Relaxed point defects in Li2SiTeSe2 (Cmc21)

Each is one defect in a periodic cell, named by the atoms that it adds and removes. Nearby atoms may have rearranged, and its site needn't be the most stable one. Unless it was free, the lattice is the bulk crystal's, which may come from another functional.

One Se vacancy (Li16Se15Si8Te8, charge +2), loosely relaxed in r2SCAN+rVV10:
47
Lattice="0 7.249 -6.7449 0 7.249 6.7449 12.1492 0 0" pbc="T T T"
Te 6.047 8.351 -4.433
Te 12.073 4.842 -4.275
Se 4.288 4.851 -4.247
Se 8.059 5 -4.218
Se 10.298 8.53 -4.235
Si 6.133 5.931 -3.617
Li 8.11 9.816 -3.357
Si 11.497 10.037 -3.289
Li 2.295 5.785 -3.204
Li 4.353 10.089 -3.21
Li 9.901 6.216 -3.096
Te 12.095 2.451 -0.97
Te 6.082 6.054 -1.039
Te 6.06 13.356 -1.039
Se 7.899 2.337 -0.854
Se 4.107 9.447 -0.861
Se 7.927 9.541 -0.879
Te 12.021 9.726 -0.9
Se 4.128 2.32 -0.766
Se 1.85 5.923 -0.765
Se 10.242 13.181 -0.787
Se 1.926 13.073 -0.674
Se 10.185 5.878 -0.649
Si 6.039 1.273 -0.259
Si 6.052 8.484 -0.279
Li 2.17 0.981 -0.22
Si 12.105 4.874 -0.241
Li 9.867 1.063 -0.067
Si 12.109 12.199 -0.107
Li 3.992 11.785 0.042
Li 8.202 11.888 0.045
Li 8.148 4.603 0.143
Li 3.932 4.679 0.057
Li 2.202 8.211 0.17
Li 9.81 8.241 0.184
Te 6.138 8.439 2.306
Te 0.372 4.705 2.362
Se 4.219 5.074 2.522
Se 8.046 4.961 2.61
Se 10.249 8.583 2.618
Se 1.9 8.66 2.603
Si 6.155 6.036 3.129
Si 12.126 9.622 3.185
Li 10.113 6.219 3.449
Li 8.246 9.905 3.415
Li 4.003 9.811 3.479
Li 2.389 6.408 3.659

One Se vacancy (Li16Se15Si8Te8, charge -2), loosely relaxed in r2SCAN+rVV10:
47
Lattice="0 7.249 -6.7449 0 7.249 6.7449 12.1492 0 0" pbc="T T T"
Te 12.037 4.834 -4.306
Se 10.112 8.429 -4.29
Te 6.049 8.475 -4.269
Si 0.241 8.927 -4.335
Se 7.859 4.942 -4.114
Se 4.036 5.123 -4.072
Si 6.003 6.02 -3.507
Li 1.864 6.454 -3.313
Li 9.931 6.206 -3.214
Li 8.404 9.873 -3.189
Li 3.921 10.018 -3.112
Te 0.324 9.755 -1.521
Se 10.28 13.1 -0.998
Te 12.126 2.338 -0.925
Se 1.917 5.878 -0.85
Te 6.126 6.126 -0.912
Te 6.061 13.379 -0.891
Se 7.889 2.338 -0.774
Se 1.9 13.303 -0.761
Se 10.297 5.892 -0.718
Se 4.162 9.515 -0.689
Se 8.016 9.587 -0.695
Se 4.054 2.31 -0.595
Si 0.047 12 -0.305
Si 0.048 4.79 -0.194
Si 6.011 1.33 -0.125
Li 10.399 8.403 -0.136
Si 6.117 8.568 -0.125
Li 9.893 0.858 0.03
Li 8.296 4.661 0.148
Li 1.98 8.262 0.099
Li 3.802 11.946 0.131
Li 8.337 11.996 0.117
Li 3.909 4.732 0.15
Li 1.969 1.014 0.329
Te 0.197 4.359 2.291
Se 10.333 8.573 2.44
Te 6.07 8.465 2.472
Se 7.93 4.975 2.635
Se 1.911 8.684 2.586
Se 4.125 5.07 2.656
Si 6.063 6.031 3.248
Si 12.136 9.716 3.194
Li 10.204 6.146 3.279
Li 8.354 9.772 3.446
Li 2.006 6.319 3.518
Li 3.816 9.947 3.607

One Se vacancy (Li16Se15Si8Te8, charge +1, atomic moments summing to 0.5 μB), relaxed in r2SCAN+rVV10:
47
Lattice="0 7.249 -6.7449 0 7.249 6.7449 12.1492 0 0" pbc="T T T"
Te 5.872 8.333 -4.408
Te 11.998 4.841 -4.301
Se 4.316 4.764 -4.218
Se 8.075 5.043 -4.204
Se 10.338 8.46 -4.219
Si 6.12 5.916 -3.601
Li 8.096 9.651 -3.445
Li 2.252 5.714 -3.3
Li 4.181 10.123 -3.179
Si 10.989 10.329 -3.219
Li 9.876 6.294 -2.99
Te 12.035 2.483 -1.006
Te 6.116 6.061 -1.018
Te 0.024 9.776 -1.019
Te 6.085 13.362 -1.019
Se 1.894 5.917 -0.856
Se 7.972 9.555 -0.902
Se 10.29 13.169 -0.899
Se 4.125 2.345 -0.776
Se 7.896 2.318 -0.799
Se 4.155 9.454 -0.809
Se 1.939 13.151 -0.612
Se 10.24 5.932 -0.535
Si 6.114 8.499 -0.261
Li 2.104 1.073 -0.19
Si 6.013 1.276 -0.236
Si 0.021 4.89 -0.19
Si 12.127 12.171 -0.13
Li 9.857 1.006 0.023
Li 3.988 11.823 0.048
Li 8.272 11.913 0.032
Li 3.934 4.714 0.077
Li 10.002 8.381 0.129
Li 8.205 4.611 0.166
Li 2.204 8.177 0.155
Te 0.596 4.443 2.271
Te 6.209 8.426 2.326
Se 8.024 4.878 2.649
Se 4.194 5.128 2.556
Se 10.23 8.555 2.603
Se 1.875 8.674 2.583
Si 6.169 6.021 3.144
Si 12.091 9.634 3.164
Li 10.257 6.114 3.29
Li 4.007 9.721 3.469
Li 8.29 9.929 3.46
Li 2.194 6.387 3.64

One Se vacancy (Li16Se15Si8Te8, charge -1, atomic moments summing to 0.4 μB), relaxed in r2SCAN+rVV10:
47
Lattice="0 7.249 -6.7449 0 7.249 6.7449 12.1492 0 0" pbc="T T T"
Te 12.035 4.801 -4.328
Te 6.084 8.441 -4.29
Se 10.171 8.455 -4.282
Se 7.874 4.923 -4.134
Se 4.06 5.085 -4.094
Si 0.249 9.032 -4.132
Si 6.018 5.998 -3.524
Li 1.938 6.364 -3.336
Li 9.901 6.2 -3.236
Li 8.37 9.858 -3.23
Li 4.071 10.028 -3.143
Te 0.278 9.767 -1.383
Te 12.089 2.438 -1.008
Se 1.903 5.925 -0.867
Te 6.113 6.113 -0.934
Se 10.27 13.084 -0.932
Te 6.055 13.373 -0.932
Se 7.885 2.324 -0.786
Se 10.262 5.934 -0.734
Se 4.176 9.52 -0.716
Se 8.016 9.566 -0.731
Se 1.881 13.3 -0.679
Se 4.051 2.29 -0.618
Si 0.028 12.048 -0.264
Si 0.023 4.872 -0.216
Si 6.007 1.308 -0.143
Li 10.305 8.406 -0.088
Si 6.119 8.549 -0.149
Li 9.894 0.899 0.016
Li 3.893 4.73 0.126
Li 8.282 4.657 0.143
Li 2.056 8.277 0.116
Li 3.84 11.931 0.13
Li 8.285 11.957 0.105
Li 1.949 1.084 0.344
Te 0.157 4.445 2.283
Te 6.075 8.462 2.451
Se 10.323 8.536 2.481
Se 7.933 4.968 2.628
Se 4.118 5.076 2.634
Se 1.93 8.636 2.603
Si 6.062 6.029 3.218
Si 0.004 9.644 3.155
Li 10.167 6.106 3.318
Li 8.327 9.782 3.451
Li 2.033 6.275 3.559
Li 3.852 9.941 3.592

One Te vacancy (Li16Se16Si8Te7, charge +2), loosely relaxed in r2SCAN+rVV10:
47
Lattice="0 7.249 -6.7449 0 7.249 6.7449 12.1492 0 0" pbc="T T T"
Te 6.076 8.399 -4.38
Te 0.015 4.859 -4.169
Se 7.971 4.949 -4.157
Se 4.188 4.951 -4.165
Si 0.006 9.526 -4.218
Se 1.945 8.586 -4.076
Se 10.215 8.577 -4.077
Si 6.078 5.978 -3.572
Li 4.042 9.967 -3.322
Li 8.116 9.957 -3.318
Li 2.264 6.19 -3.238
Li 9.91 6.175 -3.245
Te 12.137 2.449 -0.974
Te 6.075 6.058 -0.989
Te 6.079 13.344 -1.018
Se 4.166 9.519 -0.853
Se 7.977 9.529 -0.851
Se 4.175 2.277 -0.793
Se 7.972 2.279 -0.784
Se 1.907 5.903 -0.797
Se 10.226 5.9 -0.798
Se 1.919 12.987 -0.782
Se 10.243 12.967 -0.794
Si 12.142 4.924 -0.254
Si 6.074 8.502 -0.251
Si 6.072 1.253 -0.212
Li 2.26 0.988 0.094
Li 9.876 0.969 0.097
Li 3.933 4.622 0.083
Li 8.21 4.621 0.098
Li 9.848 8.175 0.127
Li 4.057 11.818 0.142
Si 0.006 12.568 0.115
Li 2.316 8.161 0.157
Li 8.105 11.82 0.151
Te 12.146 4.757 2.345
Te 6.084 8.456 2.343
Se 4.164 5.04 2.554
Se 7.989 5.031 2.569
Se 1.912 8.626 2.578
Se 10.245 8.641 2.553
Si 6.076 6.035 3.147
Si 0.004 9.563 3.171
Li 2.178 6.267 3.439
Li 9.969 6.287 3.428
Li 3.958 9.869 3.482
Li 8.208 9.869 3.492

One Te vacancy (Li16Se16Si8Te7, charge -2), loosely relaxed in r2SCAN+rVV10:
47
Lattice="0 7.249 -6.7449 0 7.249 6.7449 12.1492 0 0" pbc="T T T"
Te 6.076 8.418 -4.364
Te 0.002 4.892 -4.275
Se 10.242 8.539 -4.261
Se 1.888 8.543 -4.227
Se 4.172 4.96 -4.145
Se 7.977 4.956 -4.146
Si 6.076 5.977 -3.588
Li 2.149 6.282 -3.254
Li 10 6.284 -3.265
Si 12.128 9.491 -3.255
Li 3.822 9.821 -3.344
Li 8.328 9.816 -3.334
Te 0.002 2.559 -0.957
Te 6.083 6.078 -0.988
Te 6.077 13.356 -1.008
Se 10.321 12.85 -0.855
Se 4.13 2.255 -0.759
Se 8.008 2.27 -0.765
Se 4.188 9.556 -0.815
Se 7.98 9.556 -0.806
Se 1.828 12.841 -0.842
Se 1.877 6.111 -0.741
Se 10.288 6.126 -0.749
Si 6.074 1.289 -0.222
Si 6.083 8.528 -0.226
Si 12.142 11.508 -0.172
Si 0.002 5.017 -0.141
Li 10.08 0.742 0.045
Li 1.836 8.622 -0.013
Li 10.369 8.656 -0.041
Li 2.063 0.727 0.079
Li 3.822 4.694 0.066
Li 8.346 4.704 0.07
Li 3.909 11.918 0.08
Li 8.248 11.922 0.082
Te 12.147 4.716 2.363
Te 6.08 8.42 2.37
Se 10.292 8.67 2.537
Se 4.16 4.992 2.572
Se 7.987 4.982 2.576
Se 1.866 8.664 2.556
Si 6.075 5.976 3.136
Si 0.002 9.756 3.223
Li 2.032 6.234 3.472
Li 10.116 6.241 3.457
Li 3.887 9.838 3.477
Li 8.275 9.835 3.473

One Te vacancy (Li16Se16Si8Te7, charge +1, atomic moments summing to 0.5 μB), loosely relaxed in r2SCAN+rVV10:
47
Lattice="0 7.249 -6.7449 0 7.249 6.7449 12.1492 0 0" pbc="T T T"
Si -0.001 9.461 -4.659
Te 6.077 8.415 -4.371
Te 0.007 4.882 -4.217
Se 4.183 4.961 -4.16
Se 7.972 4.959 -4.153
Se 1.924 8.564 -4.031
Se 10.223 8.561 -4.042
Si 6.077 5.986 -3.578
Li 2.216 6.203 -3.252
Li 9.946 6.201 -3.261
Li 3.963 9.93 -3.335
Li 8.191 9.925 -3.332
Te 6.074 6.078 -0.992
Te 6.082 13.352 -1.005
Se 4.175 2.286 -0.794
Se 7.975 2.291 -0.79
Te -0.001 2.392 -0.758
Se 1.909 5.873 -0.806
Se 10.234 5.871 -0.814
Se 4.17 9.528 -0.838
Se 7.978 9.531 -0.835
Se 1.925 13.019 -0.839
Se 10.238 13.008 -0.844
Si 6.075 1.276 -0.211
Si 12.146 4.923 -0.176
Si 6.075 8.514 -0.236
Li 3.924 4.633 0.094
Li 8.225 4.635 0.102
Li 2.283 8.151 0.134
Li 9.878 8.156 0.114
Li 4.014 11.844 0.135
Li 8.152 11.844 0.144
Si 0.007 12.731 0.138
Li 2.367 0.91 0.232
Li 9.78 0.903 0.224
Te 12.145 4.74 2.361
Te 6.081 8.452 2.357
Se 4.167 5.028 2.572
Se 7.986 5.023 2.579
Se 1.906 8.625 2.573
Se 10.251 8.634 2.557
Si 6.077 6.029 3.153
Si 0.004 9.595 3.191
Li 2.135 6.26 3.399
Li 10.009 6.274 3.396
Li 3.933 9.864 3.474
Li 8.229 9.863 3.48

One Te vacancy (Li16Se16Si8Te7, charge -1, atomic moments summing to 0.6 μB), loosely relaxed in r2SCAN+rVV10:
47
Lattice="0 7.249 -6.7449 0 7.249 6.7449 12.1492 0 0" pbc="T T T"
Te 6.081 8.415 -4.361
Se 4.17 4.979 -4.153
Se 7.979 4.971 -4.147
Se 10.272 8.651 -4.055
Se 1.876 8.65 -4.034
Si 6.076 5.987 -3.578
Li 2.077 6.242 -3.339
Li 10.071 6.244 -3.345
Si 12.145 9.726 -3.293
Li 3.911 9.874 -3.288
Li 8.246 9.87 -3.28
Te 12.146 2.478 -0.986
Te 6.081 6.104 -0.981
Te 6.078 13.338 -0.995
Se 10.295 13.029 -0.852
Se 4.136 2.247 -0.755
Se 8.006 2.258 -0.76
Se 1.894 5.953 -0.84
Se 10.266 5.962 -0.844
Se 4.186 9.566 -0.783
Se 7.977 9.568 -0.777
Se 1.845 13.024 -0.842
Si 12.142 11.691 -0.444
Si 6.074 1.273 -0.21
Si 0.002 4.921 -0.214
Si 6.081 8.54 -0.195
Li 10.07 8.325 0.035
Li 3.88 4.659 0.061
Li 8.283 4.666 0.063
Li 2.122 8.3 0.061
Li 3.885 11.939 0.08
Li 8.269 11.94 0.088
Li 2.09 0.885 0.187
Li 10.05 0.892 0.17
Te 0.004 4.835 2.329
Te -0.001 11.998 2.294
Te 6.079 8.431 2.392
Se 10.263 8.605 2.538
Se 4.174 4.99 2.558
Se 7.972 4.98 2.561
Se 1.897 8.604 2.556
Si 6.075 5.989 3.15
Si 0.002 9.651 3.165
Li 2.131 6.24 3.47
Li 10.019 6.24 3.456
Li 8.279 9.849 3.478
Li 3.883 9.857 3.482

One Li vacancy (Li15Se16Si8Te8, charge -1), loosely relaxed in r2SCAN+rVV10:
47
Lattice="0 7.249 -6.7449 0 7.249 6.7449 12.1492 0 0" pbc="T T T"
Te 0.014 4.769 -4.367
Te 6.088 8.397 -4.364
Se 1.847 8.608 -4.339
Se 4.168 4.944 -4.17
Se 10.226 8.613 -4.168
Se 7.972 4.952 -4.138
Si 6.061 5.97 -3.587
Si 0.018 9.597 -3.616
Li 3.849 9.79 -3.352
Li 10.017 6.237 -3.305
Li 2.152 6.3 -3.343
Li 8.228 9.853 -3.261
Te 0.267 2.441 -0.976
Te 6.024 6.077 -0.987
Te 0.018 9.728 -1.017
Te 6.091 13.319 -0.992
Se 8.032 2.263 -0.769
Se 10.248 5.848 -0.81
Se 1.895 5.958 -0.814
Se 7.988 9.491 -0.762
Se 4.174 9.569 -0.818
Se 10.208 13.129 -0.777
Se 4.157 2.194 -0.745
Se 1.82 13.329 -0.705
Si 6.092 1.279 -0.231
Si 0.026 4.861 -0.23
Si 6.051 8.519 -0.214
Si 0.011 12.167 -0.228
Li 3.828 11.981 0.047
Li 10.163 1.042 0.05
Li 3.849 4.574 0.073
Li 8.212 4.634 0.077
Li 10.041 8.224 0.109
Li 2.157 8.297 0.074
Li 8.226 11.864 0.111
Te 0.008 4.802 2.372
Te 6.035 8.406 2.381
Se 1.896 8.562 2.549
Se 4.15 4.957 2.59
Se 7.963 4.964 2.573
Se 10.25 8.602 2.62
Si 6.056 5.966 3.167
Si 0.021 9.606 3.206
Li 9.997 6.228 3.475
Li 3.868 9.841 3.533
Li 8.221 9.84 3.485
Li 2.153 6.242 3.554

One Si vacancy (Li16Se16Si7Te8, charge -4), relaxed in r2SCAN+rVV10:
47
Lattice="0 7.249 -6.7449 0 7.249 6.7449 12.1492 0 0" pbc="T T T"
Te 6.099 8.346 -4.359
Te 12.127 4.891 -4.314
Se 10.16 8.476 -4.173
Se 7.932 4.847 -4.147
Se 4.171 4.873 -4.14
Se 2.028 8.543 -4.138
Si 6.059 5.917 -3.583
Li 2.194 6.346 -3.346
Li 9.902 6.308 -3.338
Li 3.884 9.692 -3.328
Li 8.363 9.688 -3.316
Te 0.013 9.851 -1.215
Te 12.141 2.577 -1.001
Te 6.079 6.102 -0.962
Te 6.062 13.363 -0.95
Se 4.158 2.288 -0.795
Se 7.969 2.289 -0.788
Se 1.907 5.974 -0.84
Se 10.226 5.97 -0.833
Se 4.173 9.544 -0.764
Se 7.975 9.558 -0.761
Se 1.855 13.221 -0.803
Se 10.278 13.2 -0.841
Si 6.062 1.307 -0.181
Si 6.077 8.551 -0.194
Si 12.141 12.058 -0.192
Si 12.144 5.037 -0.074
Li 1.947 8.379 -0.014
Li 10.211 8.387 -0.035
Li 3.792 4.653 0.146
Li 3.811 11.943 0.078
Li 8.318 11.958 0.078
Li 10.009 0.974 0.249
Li 8.351 4.646 0.157
Li 2.128 0.998 0.283
Te 0.001 4.583 2.323
Te 6.082 8.354 2.409
Se 1.889 8.625 2.541
Se 10.262 8.629 2.526
Se 4.153 4.924 2.646
Se 7.989 4.915 2.654
Si 6.071 5.917 3.189
Si -0.001 9.699 3.175
Li 1.923 6.183 3.392
Li 10.225 6.186 3.36
Li 3.897 9.778 3.467
Li 8.261 9.769 3.48

One Si vacancy (Li16Se16Si7Te8, charge -3, atomic moments summing to 0.6 μB), loosely relaxed in r2SCAN+rVV10:
47
Lattice="0 7.249 -6.7449 0 7.249 6.7449 12.1492 0 0" pbc="T T T"
Te 12.137 4.85 -4.361
Te 6.086 8.385 -4.325
Se 10.216 8.431 -4.209
Se 1.962 8.451 -4.191
Se 4.178 4.896 -4.134
Se 7.946 4.877 -4.135
Si 6.068 5.934 -3.571
Li 2.154 6.25 -3.298
Li 9.969 6.236 -3.306
Li 3.758 9.769 -3.281
Li 8.444 9.764 -3.275
Te 0.019 9.84 -1.188
Te 12.136 2.566 -1.029
Te 6.074 6.083 -0.964
Te 6.069 13.35 -0.954
Se 4.17 2.294 -0.766
Se 7.974 2.292 -0.762
Se 1.907 5.994 -0.806
Se 10.22 5.99 -0.809
Se 4.173 9.545 -0.756
Se 7.979 9.553 -0.753
Se 1.872 13.212 -0.814
Se 10.267 13.185 -0.843
Si 6.071 1.29 -0.174
Si 6.078 8.538 -0.202
Si 12.148 12.073 -0.225
Si 12.139 5.03 -0.111
Li 1.959 8.382 0.03
Li 10.205 8.387 0.001
Li 3.805 4.67 0.146
Li 3.828 11.943 0.084
Li 8.308 11.948 0.087
Li 2.069 1.022 0.17
Li 10.06 0.987 0.157
Li 8.335 4.663 0.153
Te 12.144 4.583 2.271
Te 6.077 8.374 2.404
Se 10.262 8.618 2.539
Se 4.146 4.951 2.647
Se 1.889 8.615 2.562
Se 7.987 4.939 2.65
Si 6.069 5.936 3.187
Si 12.147 9.681 3.16
Li 1.906 6.185 3.386
Li 10.234 6.187 3.361
Li 3.891 9.789 3.486
Li 8.266 9.778 3.492

One interstitial Se atom (Li16Se17Si8Te8, charge -2), loosely relaxed in r2SCAN+rVV10:
49
Lattice="0 7.249 -6.7449 0 7.249 6.7449 12.1492 0 0" pbc="T T T"
Te -0.001 4.952 -4.523
Se 4.255 4.984 -4.295
Se 7.903 4.983 -4.252
Te 6.079 8.492 -4.261
Se 1.957 8.316 -4.137
Se 10.182 8.321 -4.133
Si 6.072 6.046 -3.586
Si 12.146 9.241 -3.537
Li 2.203 6.008 -3.402
Li 9.96 6.017 -3.383
Li 3.77 9.868 -3.285
Li 8.38 9.875 -3.267
Se 2.039 5.636 -1.023
Se 10.119 5.662 -1.004
Te 6.069 6.075 -0.986
Te 0.008 9.638 -0.963
Se 1.882 13.184 -1.003
Se 10.248 13.168 -1.007
Te 12.13 2.537 -0.946
Te 6.078 13.346 -0.948
Se 4.132 9.474 -0.774
Se 8.015 9.478 -0.758
Se 4.171 2.269 -0.639
Se 7.973 2.277 -0.634
Si 12.143 12.144 -0.386
Si 6.073 8.534 -0.204
Si 6.073 1.26 -0.091
Si 0.005 5.144 -0.055
Li 3.839 11.902 -0.045
Li 8.307 11.894 0
Li 2.046 0.99 0.06
Li 10.083 0.976 0.065
Li 3.922 4.636 0.192
Li 8.229 4.646 0.187
Li 2.12 7.993 0.19
Li 10.069 8.011 0.202
Se 0.032 7.014 1.276
Te 6.067 8.469 2.412
Te 0.004 4.317 2.463
Se 4.132 5.064 2.655
Se 8.014 5.063 2.653
Se 2.046 9.073 2.713
Se 10.102 9.062 2.687
Si 6.075 6.046 3.189
Li 1.841 6.503 3.159
Li 10.316 6.494 3.154
Si 12.145 9.849 3.27
Li 4.011 10.11 3.71
Li 8.137 10.08 3.706

One interstitial Se atom (Li16Se17Si8Te8, charge -1, atomic moments summing to 0.6 μB), loosely relaxed in r2SCAN+rVV10:
49
Lattice="0 7.249 -6.7449 0 7.249 6.7449 12.1492 0 0" pbc="T T T"
Te 12.142 4.917 -4.486
Te 6.083 8.458 -4.287
Se 4.224 4.969 -4.244
Se 7.92 4.956 -4.22
Se 1.955 8.334 -4.147
Se 10.193 8.346 -4.149
Si 6.072 6.016 -3.583
Si 0.003 9.261 -3.565
Li 2.192 6.043 -3.328
Li 9.953 6.055 -3.337
Li 3.812 9.85 -3.303
Li 8.345 9.857 -3.282
Te 12.142 2.56 -0.985
Te 6.066 6.088 -0.989
Te 0.006 9.685 -1.002
Se 1.891 13.191 -0.957
Se 10.246 13.176 -0.956
Se 2.022 5.733 -0.903
Se 10.104 5.721 -0.922
Te 6.076 13.339 -0.95
Se 4.16 9.521 -0.795
Se 7.991 9.522 -0.779
Se 4.174 2.273 -0.671
Se 7.975 2.278 -0.677
Si 12.147 12.165 -0.36
Si 6.073 8.536 -0.213
Si 6.077 1.255 -0.12
Si 12.132 5.135 -0.038
Li 3.856 11.914 0.005
Li 8.288 11.909 0.032
Li 2.069 1.003 0.059
Li 10.071 0.994 0.056
Li 9.998 8.15 0.081
Li 2.169 8.167 0.111
Li 3.956 4.626 0.193
Li 8.182 4.627 0.189
Se 0.016 7.08 1.253
Te 6.073 8.434 2.397
Te 0.007 4.362 2.458
Se 10.152 8.933 2.634
Se 4.134 5.034 2.656
Se 8.007 5.028 2.653
Se 2.036 8.969 2.664
Si 6.073 6.012 3.196
Si 0.013 9.816 3.239
Li 1.926 6.425 3.25
Li 10.225 6.397 3.252
Li 8.113 9.986 3.635
Li 4.062 10.02 3.651

One interstitial Te atom (Li16Se16Si8Te9, charge -2), loosely relaxed in r2SCAN+rVV10:
49
Lattice="0 7.249 -6.7449 0 7.249 6.7449 12.1492 0 0" pbc="T T T"
Se 7.733 4.857 -4.475
Te 0.461 4.756 -4.376
Li 10.116 5.947 -4.417
Te 5.936 8.382 -4.286
Se 4.117 4.881 -4.06
Se 1.982 8.516 -3.957
Se 10.298 8.438 -3.926
Si 6.017 5.933 -3.596
Li 8.198 9.784 -3.439
Si 0.074 9.491 -3.257
Li 2.328 6.269 -3.135
Li 3.849 9.952 -3.107
Li 8.532 3.268 -2.704
Se 10.01 5.172 -2.018
Li 9.602 7.633 -1.528
Te 6.098 6.047 -0.973
Te 6.139 13.393 -0.964
Se 7.902 9.491 -0.918
Se 4.18 2.282 -0.78
Te 0.175 2.6 -0.762
Se 1.801 5.943 -0.818
Se 2.075 13.249 -0.769
Te 12.037 9.705 -0.7
Se 4.083 9.488 -0.62
Si 11.807 5.144 -0.549
Se 10.406 13.283 -0.525
Se 7.967 2.424 -0.436
Si 6.043 8.499 -0.191
Li 8.337 11.858 -0.213
Si 0.212 12.157 -0.171
Si 6.072 1.316 -0.112
Li 3.793 4.658 0.054
Li 10.133 1.214 0.243
Li 8.593 5.114 0.2
Li 3.987 11.908 0.177
Li 2.231 1.052 0.296
Li 1.968 8.183 0.29
Te 10.741 6.875 0.873
Te 6.276 8.426 2.397
Se 4.184 5.005 2.576
Te 12.118 4.516 2.674
Se 7.999 4.961 2.753
Se 1.826 8.457 2.793
Se 10.115 9.022 2.957
Si 6.088 6.015 3.182
Si 0.035 9.676 3.414
Li 3.952 9.683 3.424
Li 2.026 6.064 3.493
Li 10.12 6.333 3.589

One interstitial Te atom (Li16Se16Si8Te9, charge -1, atomic moments summing to 0.6 μB), loosely relaxed in r2SCAN+rVV10:
49
Lattice="0 7.249 -6.7449 0 7.249 6.7449 12.1492 0 0" pbc="T T T"
Se 7.786 4.888 -4.383
Te 0.376 4.771 -4.349
Li 10.097 5.991 -4.33
Te 5.924 8.382 -4.285
Se 4.105 4.901 -4.051
Se 1.979 8.531 -3.994
Se 10.289 8.483 -4.01
Si 6.008 5.944 -3.571
Si 0.072 9.531 -3.384
Li 8.146 9.775 -3.433
Li 2.281 6.267 -3.059
Li 3.868 9.961 -3.117
Li 8.561 3.204 -2.715
Se 10.094 5.141 -1.762
Li 9.524 7.688 -1.679
Te 6.07 6.065 -0.966
Te 6.132 13.393 -0.954
Se 7.897 9.517 -0.92
Se 4.208 2.294 -0.79
Te 0.295 2.542 -0.793
Te 12.042 9.755 -0.832
Se 2.062 13.212 -0.824
Se 1.785 5.978 -0.684
Se 4.114 9.519 -0.636
Se 10.392 13.257 -0.524
Se 7.994 2.383 -0.45
Si 11.896 5.068 -0.223
Si 6.055 8.508 -0.177
Si 0.204 12.172 -0.164
Si 6.08 1.302 -0.113
Li 8.307 11.857 -0.133
Li 10.189 1.195 0.15
Li 3.805 4.658 0.069
Li 8.389 4.917 0.245
Li 2.018 8.291 0.192
Li 3.987 11.914 0.184
Li 2.318 0.985 0.267
Te 10.44 7.004 0.761
Te 6.324 8.419 2.407
Te 12.055 4.603 2.523
Se 4.182 5.005 2.573
Se 1.901 8.473 2.689
Se 7.972 4.925 2.78
Se 10.231 8.899 2.998
Si 6.077 6.009 3.2
Li 2.056 6.096 3.428
Si 0.149 9.657 3.403
Li 4.016 9.694 3.415
Li 10.019 6.298 3.619

One interstitial Li atom (Li17Se16Si8Te8, charge +1), relaxed in r2SCAN+rVV10:
49
Lattice="0 7.249 -6.7449 0 7.249 6.7449 12.1492 0 0" pbc="T T T"
Te 0.008 4.738 -4.381
Te 6.053 8.409 -4.416
Se 4.271 4.91 -4.212
Se 8.073 5.06 -4.198
Se 1.887 8.495 -4.219
Se 10.226 8.597 -4.078
Si 6.128 5.984 -3.615
Si 0.032 9.547 -3.584
Li 2.223 6.14 -3.382
Li 3.866 9.8 -3.32
Li 8.201 9.868 -3.291
Li 10.058 6.245 -3.198
Te 12.098 2.381 -1.027
Te 6.167 6.046 -1.026
Te 0.146 9.688 -1.009
Te 6.08 13.251 -1.035
Se 8.06 2.051 -0.889
Se 4.229 2.263 -0.866
Se 1.952 5.811 -0.9
Se 10.309 13.074 -0.871
Se 4.161 9.419 -0.838
Se 7.948 9.562 -0.822
Se 10.296 5.867 -0.677
Se 1.969 13.147 -0.74
Si 6.069 1.178 -0.251
Si 6.09 8.474 -0.256
Si 0.098 4.797 -0.223
Si 0.061 12.116 -0.234
Li 10.044 8.407 -0.1
Li 2.188 1.042 0.035
Li 8.274 4.45 0.046
Li 3.989 4.619 0.015
Li 2.206 8.119 0.081
Li 3.929 11.769 0.067
Li 8.303 11.878 0.091
Li 10.057 0.845 0.244
Li 10.095 6.196 1.847
Te 6.049 8.386 2.34
Te 0.163 4.714 2.358
Se 4.18 4.919 2.516
Se 1.832 8.495 2.546
Se 10.143 8.632 2.491
Se 8.016 5.001 2.604
Si 6.044 5.963 3.106
Si 12.112 9.556 3.128
Li 3.853 9.81 3.398
Li 8.151 9.986 3.382
Li 2.236 6.203 3.533
Li 8.826 7.195 4.291

One interstitial Si atom (Li16Se16Si9Te8, charge +4), loosely relaxed in r2SCAN+rVV10:
49
Lattice="0 7.249 -6.7449 0 7.249 6.7449 12.1492 0 0" pbc="T T T"
Te 6.021 8.438 -4.424
Se 1.938 8.878 -4.34
Se 4.226 4.978 -4.199
Se 8.038 5.08 -4.24
Se 10.28 8.483 -4.027
Li 2.138 6.317 -3.661
Si 6.095 6.024 -3.634
Si 0.014 9.477 -3.456
Li 8.24 9.755 -3.371
Li 3.973 9.902 -3.218
Li 9.906 6.203 -3.11
Te 6.197 6.123 -1.056
Se 10.407 12.992 -1.089
Te 6.118 13.284 -1.05
Te 11.95 2.311 -1.011
Se 1.915 5.738 -1.039
Se 4.212 2.274 -0.917
Te 0.189 9.605 -0.927
Se 7.847 9.718 -0.923
Se 8.076 2.054 -0.81
Se 4.081 9.389 -0.8
Se 2.012 13.093 -0.569
Se 10.282 5.876 -0.407
Si 6.065 8.537 -0.308
Li 9.907 8.561 -0.328
Si 6.032 1.218 -0.243
Si 0.185 4.693 -0.231
Si 0.088 12.05 -0.231
Li 2.152 1.064 -0.068
Li 4.047 4.644 -0.113
Li 8.104 4.414 -0.042
Li 2.268 7.961 0.12
Li 4.006 11.704 0.118
Li 8.392 11.927 0.073
Li 9.982 0.629 0.318
Si 10.124 6.134 1.918
Te 6.112 8.51 2.304
Te 0.108 4.776 2.413
Se 4.4 4.925 2.419
Te 11.955 11.803 2.353
Se 8.179 5.044 2.52
Se 10.126 8.383 2.463
Se 1.9 8.378 2.588
Si 6.062 6.17 3.132
Si 0.075 9.435 3.164
Li 3.863 9.884 3.371
Li 8.021 10.089 3.524
Li 2.511 6.183 3.739
Li 8.631 7.247 4.513
